Relaxed structures from a DFT study of the reaction O-AlMe(OiPr)* + H2O → O-Al(OH)(OiPr)* + CH4 (co-reactant's ligand exchange; following O-H* + AlMe2(OiPr) → O-AlMe(OiPr)* + CH4; the grafted Al is bonded to one O and one OH of the surface) on hydroxylated α-Al2O3(0001), with 15.3 bridging OH per nm²

They can include metastable forms and reference structures, such as a clean host or a free molecule. Learned potentials proposed many of the starting structures, and made any amorphous part.

A slab (Al50C3H28O86), relaxed in r2SCAN+rVV10 with the first 35 atoms held:
167
Lattice="12.5758 0 0 -6.2879 10.891 0 0 0 25" pbc="T T F"
Al 0.001 0 6
Al 8.085 1.556 6
Al 3.594 3.112 6
Al -0.897 4.668 6
Al 7.187 6.224 6
Al 2.696 7.78 6
Al -1.796 9.335 6
O 11.002 0.59 6.137
O 1.299 1.069 6.137
O 3.871 1.453 6.137
O 6.511 2.146 6.137
O 9.383 2.625 6.137
O -0.621 3.009 6.137
O 2.019 3.702 6.137
O 4.892 4.181 6.137
O 7.464 4.565 6.137
O -2.472 5.258 6.137
O 0.401 5.737 6.137
O 2.972 6.121 6.137
O 5.612 6.814 6.137
O -4.091 7.293 6.137
O -1.519 7.677 6.137
O 1.121 8.369 6.137
O 3.994 8.848 6.137
O 6.565 9.233 6.137
O -3.37 9.925 6.137
O -0.498 10.404 6.137
O 2.074 10.788 6.137
Al 5.39 1.038 7.002
Al 0.899 2.594 7.002
Al 8.984 4.149 7.002
Al 4.492 5.705 7.002
Al 0.001 7.261 7.002
Al -4.49 8.817 7.002
Al 3.594 10.373 7.002
Al 2.695 0.517 7.281
Al 10.779 2.075 7.281
Al 6.291 3.631 7.283
Al 1.795 5.187 7.277
Al -2.695 6.743 7.281
Al 5.392 8.298 7.283
Al 0.898 9.857 7.281
O 4.277 0.068 8.284
O 6.79 0.562 8.281
O 9.599 0.933 8.28
O -0.214 1.614 8.279
O 2.299 2.109 8.271
O 5.109 2.491 8.282
O 7.868 3.178 8.283
O 10.38 3.669 8.276
O 0.613 4.042 8.273
O 3.377 4.734 8.283
O 5.889 5.226 8.282
O 8.7 5.6 8.281
O -1.12 6.294 8.271
O 1.401 6.789 8.273
O 4.206 7.155 8.281
O 6.972 7.843 8.282
O -3.092 8.339 8.278
O -0.284 8.716 8.283
O 2.477 9.403 8.284
O 4.992 9.892 8.28
O -4.772 10.265 8.278
Al 3.597 3.102 9.144
Al -0.907 4.67 9.148
Al 2.693 7.784 9.147
Al 8.088 1.559 9.155
Al 7.192 6.222 9.155
Al -1.801 9.339 9.157
Al -6.282 10.88 9.154
Al 5.391 1.039 9.62
Al 0.887 2.572 9.599
Al 8.983 4.154 9.622
Al 4.495 5.708 9.608
Al -0.017 7.281 9.602
Al -4.484 8.813 9.618
Al 3.596 10.377 9.614
O 2.209 3.575 10.431
O 0.206 5.644 10.41
O 8.365 0.127 10.463
O 11.192 0.476 10.47
O 1.122 0.956 10.465
O 3.872 1.681 10.471
O 6.69 2.04 10.48
O 9.199 2.522 10.47
O -0.615 3.226 10.454
O 4.689 4.087 10.484
O 7.457 4.788 10.47
O -2.28 5.141 10.474
O 2.956 6.344 10.464
O 5.796 6.706 10.464
O 8.305 7.184 10.476
O -1.524 7.904 10.466
O 1.305 8.253 10.484
O 3.813 8.738 10.464
O 6.571 9.454 10.465
O -3.179 9.813 10.472
O -0.674 10.298 10.473
Al 1.75 5.152 11.232
Al 2.709 0.515 11.405
Al 10.788 2.071 11.395
Al 6.282 3.634 11.41
Al -2.683 6.726 11.418
Al 5.405 8.301 11.391
Al 0.914 9.866 11.39
Al -0.01 0.022 11.727
Al 8.068 1.588 11.729
Al 3.558 3.146 11.721
Al -0.874 4.657 11.738
Al 7.161 6.244 11.724
Al 2.705 7.805 11.724
Al -1.799 9.338 11.726
O 6.942 0.449 12.612
O 9.606 1.099 12.574
O -0.405 1.543 12.625
O 2.433 2.022 12.594
O 5.081 2.695 12.594
O 7.655 3.103 12.636
O -2.012 3.532 12.619
O 0.677 4.331 12.569
O 3.093 4.731 12.6
O 6.017 5.125 12.603
O 8.682 5.761 12.59
O -1.314 6.189 12.558
O 4.226 7.308 12.559
O 6.767 7.768 12.629
O -2.936 8.222 12.621
O -0.243 8.867 12.59
O 2.29 9.328 12.614
O 5.144 9.78 12.602
H 3.04 9.946 12.65
O -4.758 10.438 12.574
O -2.207 10.864 12.63
H 4.824 0.597 12.669
H 0.344 2.164 12.656
H 8.395 3.732 12.671
H 3.856 5.34 12.65
O 1.577 6.714 12.716
H 0.713 7.182 12.736
H 7.521 8.381 12.651
H 7.332 0.181 13.448
H -1.596 3.256 13.44
H 5.507 9.501 13.446
H 9.774 1.377 13.475
H 2.727 1.838 13.489
H 5.218 2.942 13.509
H 6.358 4.87 13.463
H 8.815 6.038 13.496
H -1.004 6.264 13.487
H 4.372 7.508 13.483
H -2.578 8 13.483
H -0.122 9.184 13.487
H -4.587 10.68 13.484
Al 1.477 5.206 13.878
O 0.115 5.999 14.763
O 2.48 4.566 15.149
H -1.948 4.326 15.288
H -0.395 3.536 15.647
H -2.247 6.781 15.702
C -1.101 4.301 15.982
H 2.175 4.695 16.047
C -0.428 5.671 16.012
C -1.418 6.755 16.419
H -0.932 7.732 16.418
H 0.371 5.646 16.775
H -1.476 4.014 16.967
H -1.837 6.571 17.41

A slab (Al50C3H28O86), relaxed in r2SCAN+rVV10 with the first 35 atoms held:
167
Lattice="12.5758 0 0 -6.2879 10.891 0 0 0 25" pbc="T T F"
Al 0.001 0 6
Al 8.085 1.556 6
Al 3.594 3.112 6
Al -0.897 4.668 6
Al 7.187 6.224 6
Al 2.696 7.78 6
Al -1.796 9.335 6
O 11.002 0.59 6.137
O 1.299 1.069 6.137
O 3.871 1.453 6.137
O 6.511 2.146 6.137
O 9.383 2.625 6.137
O -0.621 3.009 6.137
O 2.019 3.702 6.137
O 4.892 4.181 6.137
O 7.464 4.565 6.137
O -2.472 5.258 6.137
O 0.401 5.737 6.137
O 2.972 6.121 6.137
O 5.612 6.814 6.137
O -4.091 7.293 6.137
O -1.519 7.677 6.137
O 1.121 8.369 6.137
O 3.994 8.848 6.137
O 6.565 9.233 6.137
O -3.37 9.925 6.137
O -0.498 10.404 6.137
O 2.074 10.788 6.137
Al 5.39 1.038 7.002
Al 0.899 2.594 7.002
Al 8.984 4.149 7.002
Al 4.492 5.705 7.002
Al 0.001 7.261 7.002
Al -4.49 8.817 7.002
Al 3.594 10.373 7.002
Al 2.695 0.517 7.28
Al 10.779 2.075 7.281
Al 6.291 3.631 7.283
Al 1.795 5.187 7.277
Al -2.695 6.743 7.281
Al 5.392 8.298 7.283
Al 0.898 9.856 7.281
O 4.277 0.068 8.284
O 6.79 0.562 8.281
O 9.599 0.934 8.28
O -0.214 1.614 8.28
O 2.299 2.109 8.271
O 5.109 2.491 8.282
O 7.868 3.178 8.283
O 10.381 3.67 8.276
O 0.612 4.042 8.272
O 3.377 4.733 8.283
O 5.889 5.226 8.282
O 8.699 5.6 8.281
O -1.12 6.294 8.271
O 1.401 6.789 8.273
O 4.205 7.155 8.282
O 6.971 7.843 8.282
O -3.092 8.339 8.278
O -0.283 8.716 8.283
O 2.477 9.403 8.284
O 4.992 9.892 8.28
O -4.773 10.265 8.278
Al 3.597 3.102 9.144
Al -0.907 4.669 9.147
Al 2.692 7.784 9.148
Al 8.088 1.559 9.155
Al 7.191 6.222 9.155
Al -1.801 9.338 9.156
Al -6.282 10.88 9.154
Al 5.391 1.039 9.62
Al 0.887 2.572 9.598
Al 8.983 4.155 9.622
Al 4.495 5.708 9.609
Al -0.016 7.281 9.602
Al -4.485 8.813 9.618
Al 3.596 10.377 9.614
O 2.209 3.573 10.429
O 0.207 5.643 10.408
O 8.365 0.128 10.464
O 11.191 0.476 10.47
O 1.121 0.956 10.464
O 3.873 1.68 10.472
O 6.69 2.04 10.48
O 9.2 2.524 10.472
O -0.616 3.226 10.454
O 4.69 4.087 10.483
O 7.456 4.788 10.47
O -2.28 5.14 10.474
O 2.954 6.344 10.465
O 5.795 6.705 10.465
O 8.304 7.184 10.475
O -1.524 7.905 10.465
O 1.304 8.253 10.485
O 3.812 8.737 10.464
O 6.57 9.453 10.464
O -3.179 9.813 10.472
O -0.674 10.298 10.473
Al 1.751 5.149 11.231
Al 2.709 0.515 11.405
Al 10.789 2.072 11.393
Al 6.282 3.635 11.41
Al -2.683 6.726 11.416
Al 5.404 8.3 11.391
Al 0.915 9.867 11.39
Al -0.01 0.021 11.726
Al 8.069 1.589 11.729
Al 3.558 3.146 11.721
Al -0.874 4.659 11.736
Al 7.162 6.244 11.726
Al 2.703 7.805 11.727
Al -1.799 9.338 11.727
O -1.309 6.195 12.55
O 6.943 0.451 12.612
O 9.608 1.102 12.574
O -0.403 1.544 12.624
O 2.431 2.023 12.592
O 5.081 2.696 12.595
O 7.655 3.103 12.636
O -2.003 3.533 12.631
O 0.677 4.331 12.565
O 3.093 4.733 12.596
O 6.018 5.125 12.603
H 3.855 5.342 12.647
O 8.685 5.762 12.589
O 4.226 7.308 12.559
O 6.767 7.768 12.628
O -2.937 8.222 12.618
O -0.243 8.869 12.591
O 2.29 9.329 12.615
O 5.143 9.78 12.602
H 3.041 9.946 12.65
O -4.759 10.438 12.574
O -2.208 10.864 12.631
H 4.822 0.598 12.67
H 0.35 2.16 12.651
H 8.393 3.736 12.673
O 1.574 6.719 12.728
H 0.711 7.188 12.742
H 7.521 8.381 12.651
H 7.332 0.182 13.448
H -1.561 3.236 13.432
H 5.505 9.501 13.446
H 9.77 1.382 13.475
H 2.716 1.844 13.491
H 5.216 2.943 13.51
H 6.358 4.87 13.464
H 8.825 6.025 13.498
H -1.008 6.264 13.481
H 4.373 7.505 13.484
H -2.584 7.992 13.48
H -0.123 9.187 13.487
H -4.588 10.682 13.484
Al 1.464 5.208 13.88
O 0.09 5.976 14.766
H -2.329 4.946 15.046
O 2.466 4.552 15.143
H -2.332 6.605 15.685
C -1.995 5.579 15.873
H 2.163 4.673 16.043
C -0.474 5.558 15.983
H -0.171 4.519 16.206
H -2.472 5.233 16.793
H -0.309 7.48 16.935
C 0.005 6.45 17.121
H 1.095 6.442 17.183
H -0.401 6.129 18.083

A slab (Al50C3H28O86), relaxed in r2SCAN+rVV10 with the first 35 atoms held:
167
Lattice="12.5758 0 0 -6.2879 10.891 0 0 0 25" pbc="T T F"
Al 0.001 0 6
Al 8.085 1.556 6
Al 3.594 3.112 6
Al -0.897 4.668 6
Al 7.187 6.224 6
Al 2.696 7.78 6
Al -1.796 9.335 6
O 11.002 0.59 6.137
O 1.299 1.069 6.137
O 3.871 1.453 6.137
O 6.511 2.146 6.137
O 9.383 2.625 6.137
O -0.621 3.009 6.137
O 2.019 3.702 6.137
O 4.892 4.181 6.137
O 7.464 4.565 6.137
O -2.472 5.258 6.137
O 0.401 5.737 6.137
O 2.972 6.121 6.137
O 5.612 6.814 6.137
O -4.091 7.293 6.137
O -1.519 7.677 6.137
O 1.121 8.369 6.137
O 3.994 8.848 6.137
O 6.565 9.233 6.137
O -3.37 9.925 6.137
O -0.498 10.404 6.137
O 2.074 10.788 6.137
Al 5.39 1.038 7.002
Al 0.899 2.594 7.002
Al 8.984 4.149 7.002
Al 4.492 5.705 7.002
Al 0.001 7.261 7.002
Al -4.49 8.817 7.002
Al 3.594 10.373 7.002
Al 2.695 0.517 7.28
Al 10.779 2.075 7.281
Al 6.291 3.631 7.282
Al 1.795 5.187 7.277
Al -2.695 6.743 7.281
Al 5.392 8.298 7.283
Al 0.899 9.857 7.281
O 4.277 0.068 8.283
O 6.79 0.562 8.281
O 9.6 0.933 8.28
O -0.214 1.614 8.28
O 2.299 2.109 8.271
O 5.109 2.491 8.281
O 7.868 3.178 8.283
O 10.381 3.67 8.276
O 0.612 4.042 8.273
O 3.376 4.734 8.282
O 5.889 5.226 8.281
O 8.699 5.6 8.281
O -1.119 6.294 8.271
O 1.401 6.789 8.274
O 4.206 7.155 8.282
O 6.972 7.842 8.282
O -3.092 8.339 8.278
O -0.284 8.716 8.283
O 2.477 9.403 8.284
O 4.992 9.892 8.28
O -4.773 10.265 8.278
Al 3.597 3.102 9.143
Al -0.906 4.67 9.148
Al 2.693 7.784 9.149
Al 8.089 1.559 9.155
Al 7.191 6.222 9.155
Al -1.801 9.338 9.156
Al -6.282 10.88 9.154
Al 5.392 1.039 9.619
Al 0.887 2.572 9.598
Al 8.984 4.155 9.622
Al 4.495 5.709 9.609
Al -0.016 7.28 9.603
Al -4.486 8.812 9.618
Al 3.596 10.377 9.615
O 2.209 3.571 10.43
O 0.209 5.643 10.411
O 8.366 0.129 10.463
O 11.191 0.477 10.471
O 1.121 0.956 10.464
O 3.873 1.679 10.47
O 6.691 2.041 10.479
O 9.201 2.524 10.472
O -0.614 3.227 10.456
O 4.691 4.086 10.481
O 7.458 4.789 10.47
O -2.278 5.142 10.471
O 2.954 6.345 10.464
O 5.796 6.706 10.465
O 8.305 7.184 10.476
O -1.523 7.904 10.467
O 1.303 8.253 10.486
O 3.811 8.738 10.466
O 6.569 9.453 10.465
O -3.18 9.813 10.47
O -0.675 10.299 10.471
Al 1.755 5.149 11.234
Al 2.708 0.514 11.4
Al 10.79 2.075 11.399
Al 6.283 3.636 11.409
Al -2.682 6.724 11.417
Al 5.402 8.299 11.393
Al 0.914 9.869 11.388
Al -0.012 0.022 11.727
Al 8.07 1.592 11.728
Al 3.559 3.143 11.719
Al -0.87 4.66 11.736
Al 7.163 6.245 11.725
Al 2.7 7.806 11.729
Al -1.801 9.339 11.724
O 6.944 0.454 12.613
O 9.607 1.105 12.576
O -0.405 1.543 12.625
O 2.436 2.019 12.595
O 5.081 2.695 12.595
O 7.655 3.105 12.635
O -2.007 3.54 12.623
O 0.681 4.333 12.571
O 3.094 4.726 12.591
O 6.017 5.126 12.601
O 8.686 5.762 12.59
O -1.3 6.201 12.551
O 4.223 7.308 12.559
O 6.766 7.768 12.629
O -2.939 8.222 12.618
O -0.246 8.878 12.593
O 2.288 9.332 12.616
O 5.142 9.78 12.602
O -4.759 10.437 12.573
O -2.208 10.866 12.629
H 4.824 0.598 12.665
H 0.345 2.163 12.66
H 8.393 3.737 12.671
H 3.857 5.334 12.653
O 1.572 6.719 12.728
H 0.695 7.164 12.73
H 7.519 8.382 12.652
H 3.042 9.946 12.65
H 7.342 0.182 13.444
H 5.5 9.5 13.448
H 9.77 1.389 13.475
H 2.758 1.805 13.474
H 5.218 2.949 13.508
H -1.594 3.281 13.451
H 6.351 4.874 13.465
H 8.821 6.026 13.5
H -1.07 6.202 13.505
H 4.37 7.486 13.488
H -2.584 7.998 13.481
H -0.132 9.231 13.477
H -4.592 10.684 13.482
Al 1.469 5.209 13.886
O 0.018 5.803 14.775
O 2.574 4.76 15.154
H 0.378 8.363 15.533
H -1.932 7.378 15.713
H 1.796 7.408 15.982
H 2.246 4.836 16.05
C -0.083 6.33 16.069
H -2.139 5.691 16.227
C 0.748 7.599 16.222
C -1.549 6.597 16.38
H 0.284 5.59 16.805
H 0.692 7.996 17.238
H -1.691 6.938 17.408

A slab (Al50C3H28O86), relaxed in r2SCAN+rVV10 with the first 35 atoms held:
167
Lattice="12.5758 0 0 -6.2879 10.891 0 0 0 25" pbc="T T F"
Al 0.001 0 6
Al 8.085 1.556 6
Al 3.594 3.112 6
Al -0.897 4.668 6
Al 7.187 6.224 6
Al 2.696 7.78 6
Al -1.796 9.335 6
O 11.002 0.59 6.137
O 1.299 1.069 6.137
O 3.871 1.453 6.137
O 6.511 2.146 6.137
O 9.383 2.625 6.137
O -0.621 3.009 6.137
O 2.019 3.702 6.137
O 4.892 4.181 6.137
O 7.464 4.565 6.137
O -2.472 5.258 6.137
O 0.401 5.737 6.137
O 2.972 6.121 6.137
O 5.612 6.814 6.137
O -4.091 7.293 6.137
O -1.519 7.677 6.137
O 1.121 8.369 6.137
O 3.994 8.848 6.137
O 6.565 9.233 6.137
O -3.37 9.925 6.137
O -0.498 10.404 6.137
O 2.074 10.788 6.137
Al 5.39 1.038 7.002
Al 0.899 2.594 7.002
Al 8.984 4.149 7.002
Al 4.492 5.705 7.002
Al 0.001 7.261 7.002
Al -4.49 8.817 7.002
Al 3.594 10.373 7.002
Al 2.695 0.517 7.28
Al 10.78 2.075 7.281
Al 6.291 3.631 7.281
Al 1.795 5.187 7.278
Al -2.694 6.743 7.281
Al 5.392 8.298 7.283
Al 0.899 9.856 7.281
O 4.277 0.068 8.282
O 6.791 0.562 8.28
O 9.6 0.933 8.279
O -0.214 1.616 8.28
O 2.299 2.11 8.273
O 5.109 2.491 8.28
O 7.87 3.178 8.282
O 10.383 3.669 8.276
O 0.613 4.042 8.274
O 3.375 4.734 8.285
O 5.888 5.227 8.281
O 8.699 5.601 8.278
O -1.117 6.293 8.272
O 1.401 6.789 8.275
O 4.204 7.155 8.284
O 6.97 7.843 8.282
O -3.093 8.339 8.277
O -0.283 8.716 8.281
O 2.478 9.403 8.284
O 4.992 9.892 8.28
O -4.774 10.266 8.278
Al 3.597 3.102 9.145
Al -0.904 4.669 9.149
Al 8.09 1.559 9.153
Al 7.191 6.222 9.153
Al 2.691 7.784 9.151
Al -1.799 9.338 9.154
Al -6.283 10.882 9.155
Al 5.393 1.039 9.616
Al 0.888 2.575 9.601
Al 8.986 4.154 9.618
Al 4.491 5.709 9.609
Al -0.014 7.276 9.604
Al -4.487 8.814 9.616
Al 3.598 10.378 9.614
O 2.206 3.571 10.443
O 0.213 5.641 10.42
O 8.367 0.128 10.463
O 11.192 0.478 10.472
O 1.121 0.957 10.464
O 3.874 1.68 10.468
O 6.697 2.039 10.472
O 9.203 2.524 10.472
O -0.611 3.229 10.463
O 4.696 4.083 10.476
O 7.46 4.79 10.464
O -2.279 5.142 10.464
O 2.951 6.345 10.474
O 5.793 6.704 10.468
O 8.301 7.184 10.472
O -1.526 7.906 10.46
O 1.303 8.256 10.483
O 3.811 8.738 10.467
O 6.568 9.454 10.465
O -3.18 9.814 10.468
O -0.675 10.301 10.47
Al 1.759 5.145 11.268
Al 2.708 0.516 11.396
Al 10.792 2.077 11.403
Al 6.29 3.635 11.393
Al -2.688 6.727 11.406
Al 5.401 8.3 11.395
Al 0.912 9.871 11.387
Al -0.011 0.023 11.728
Al 8.073 1.588 11.727
Al 3.568 3.145 11.723
Al -0.877 4.667 11.735
Al 7.161 6.246 11.723
Al 2.698 7.808 11.729
Al -1.803 9.338 11.722
O -1.313 6.214 12.535
O 6.942 0.454 12.611
O 9.609 1.104 12.576
O -0.406 1.543 12.628
O 2.445 2.019 12.601
O 5.1 2.68 12.575
O 7.659 3.104 12.632
O -2.014 3.546 12.621
O 0.665 4.356 12.607
O 3.122 4.722 12.589
O 6.03 5.118 12.608
H 3.869 5.35 12.611
O 8.684 5.763 12.584
O 4.217 7.308 12.566
O 6.764 7.768 12.628
O -2.945 8.227 12.613
O -0.245 8.875 12.58
O 2.288 9.335 12.616
O 5.142 9.78 12.603
H 3.039 9.952 12.648
O -4.758 10.441 12.571
O -2.207 10.866 12.627
H 4.833 0.59 12.653
H 0.342 2.163 12.674
H 8.405 3.728 12.664
O 1.535 6.745 12.727
H 0.666 7.208 12.675
H 7.518 8.381 12.651
H 7.331 0.175 13.444
H 6.427 4.838 13.437
H 9.775 1.375 13.478
H 2.776 1.77 13.466
H 5.308 2.866 13.49
H -1.615 3.301 13.46
H 8.824 6.022 13.495
H -1.136 6.222 13.503
H 4.353 7.509 13.492
H -2.597 8.003 13.478
H -0.124 9.173 13.484
H 5.497 9.505 13.451
H -4.594 10.678 13.483
Al 1.309 5.315 13.938
O -0.146 5.872 14.793
H 3.259 4.72 15.033
O 2.382 5.023 15.259
H -0.836 8.412 15.422
H 0.932 8.194 15.46
C -0.003 7.965 15.978
H -2.353 6.515 16.115
C -0.198 6.455 16.077
H 0.612 6.041 16.691
C -1.533 6.112 16.719
H -1.656 5.03 16.781
H 0.027 8.431 16.966
H -1.614 6.532 17.724

A slab (Al50C3H28O86), relaxed in r2SCAN+rVV10 with the first 35 atoms held:
167
Lattice="12.5758 0 0 -6.2879 10.891 0 0 0 25" pbc="T T F"
Al 0.001 0 6
Al 8.085 1.556 6
Al 3.594 3.112 6
Al -0.897 4.668 6
Al 7.187 6.224 6
Al 2.696 7.78 6
Al -1.796 9.335 6
O 11.002 0.59 6.137
O 1.299 1.069 6.137
O 3.871 1.453 6.137
O 6.511 2.146 6.137
O 9.383 2.625 6.137
O -0.621 3.009 6.137
O 2.019 3.702 6.137
O 4.892 4.181 6.137
O 7.464 4.565 6.137
O -2.472 5.258 6.137
O 0.401 5.737 6.137
O 2.972 6.121 6.137
O 5.612 6.814 6.137
O -4.091 7.293 6.137
O -1.519 7.677 6.137
O 1.121 8.369 6.137
O 3.994 8.848 6.137
O 6.565 9.233 6.137
O -3.37 9.925 6.137
O -0.498 10.404 6.137
O 2.074 10.788 6.137
Al 5.39 1.038 7.002
Al 0.899 2.594 7.002
Al 8.984 4.149 7.002
Al 4.492 5.705 7.002
Al 0.001 7.261 7.002
Al -4.49 8.817 7.002
Al 3.594 10.373 7.002
Al 2.695 0.517 7.28
Al 10.78 2.075 7.281
Al 6.291 3.631 7.282
Al 1.796 5.187 7.276
Al -2.694 6.743 7.281
Al 5.392 8.298 7.282
Al 0.899 9.857 7.281
O 4.278 0.068 8.284
O 6.79 0.562 8.281
O 9.6 0.933 8.279
O -0.214 1.614 8.279
O 2.299 2.11 8.272
O 5.109 2.491 8.281
O 7.868 3.178 8.282
O 10.381 3.67 8.277
O 0.613 4.042 8.273
O 3.377 4.734 8.282
O 5.889 5.226 8.282
O 8.7 5.6 8.281
O -1.12 6.294 8.271
O 1.401 6.789 8.273
O 4.206 7.155 8.281
O 6.972 7.843 8.281
O -3.091 8.34 8.279
O -0.283 8.716 8.283
O 2.478 9.403 8.284
O 4.992 9.892 8.28
O -4.772 10.265 8.278
Al 3.597 3.102 9.143
Al -0.906 4.67 9.148
Al 2.693 7.784 9.147
Al 8.089 1.559 9.154
Al 7.192 6.222 9.156
Al -1.8 9.339 9.157
Al -6.281 10.88 9.154
Al 5.392 1.039 9.62
Al 0.888 2.572 9.599
Al 8.984 4.155 9.622
Al 4.496 5.709 9.606
Al -0.016 7.281 9.603
Al -4.483 8.813 9.618
Al 3.596 10.377 9.613
O 2.209 3.574 10.43
O 0.207 5.644 10.41
O 8.365 0.128 10.463
O 11.192 0.476 10.47
O 1.122 0.957 10.465
O 3.873 1.681 10.471
O 6.69 2.04 10.479
O 9.2 2.523 10.47
O -0.614 3.226 10.454
O 4.69 4.088 10.483
O 7.458 4.789 10.469
O -2.279 5.141 10.475
O 2.955 6.345 10.463
O 5.797 6.706 10.464
O 8.306 7.184 10.476
O -1.524 7.904 10.467
O 1.305 8.253 10.484
O 3.814 8.738 10.463
O 6.572 9.454 10.464
O -3.179 9.813 10.473
O -0.674 10.298 10.473
Al 1.751 5.151 11.231
Al 2.71 0.515 11.404
Al 10.789 2.072 11.394
Al 6.282 3.635 11.409
Al -2.682 6.726 11.418
Al 5.406 8.301 11.391
Al 0.915 9.867 11.391
Al -0.009 0.022 11.727
Al 8.069 1.59 11.728
Al 3.558 3.147 11.721
Al -0.874 4.658 11.739
Al 7.162 6.245 11.724
Al 2.706 7.807 11.724
Al -1.799 9.339 11.727
O 6.941 0.451 12.611
O 9.607 1.1 12.573
O -0.404 1.543 12.626
O 2.433 2.023 12.594
O 5.081 2.696 12.594
O 7.655 3.103 12.635
O -2.011 3.531 12.618
O 0.677 4.335 12.571
O 3.093 4.733 12.597
O 6.017 5.126 12.602
H 3.856 5.343 12.647
O 8.682 5.761 12.59
O -1.315 6.189 12.559
O 4.227 7.308 12.558
O 6.768 7.768 12.629
O -2.936 8.222 12.621
O -0.243 8.867 12.59
O 2.29 9.33 12.614
O 5.144 9.779 12.602
H 3.039 9.95 12.649
O -4.758 10.438 12.574
O -2.207 10.865 12.631
H 4.826 0.596 12.668
H 0.346 2.162 12.657
H 8.395 3.733 12.671
O 1.578 6.72 12.72
H 0.715 7.191 12.739
H 7.522 8.382 12.651
H 7.326 0.184 13.449
H -1.594 3.253 13.439
H 5.505 9.501 13.447
H 9.772 1.379 13.474
H 2.731 1.834 13.486
H 5.218 2.945 13.509
H 6.36 4.869 13.461
H 8.815 6.04 13.496
H -1.003 6.266 13.487
H 4.372 7.506 13.483
H -2.576 7.998 13.482
H -0.123 9.181 13.488
H -4.588 10.683 13.484
Al 1.475 5.215 13.879
O 0.111 6.006 14.764
O 2.483 4.585 15.15
H -1.979 4.36 15.266
H -0.438 3.54 15.607
H -2.236 6.816 15.722
C -1.132 4.31 15.957
H 2.181 4.721 16.048
C -0.436 5.669 16.008
C -1.406 6.762 16.436
H -0.902 7.73 16.451
H 0.364 5.616 16.77
H -1.507 4.012 16.939
H -1.826 6.569 17.425
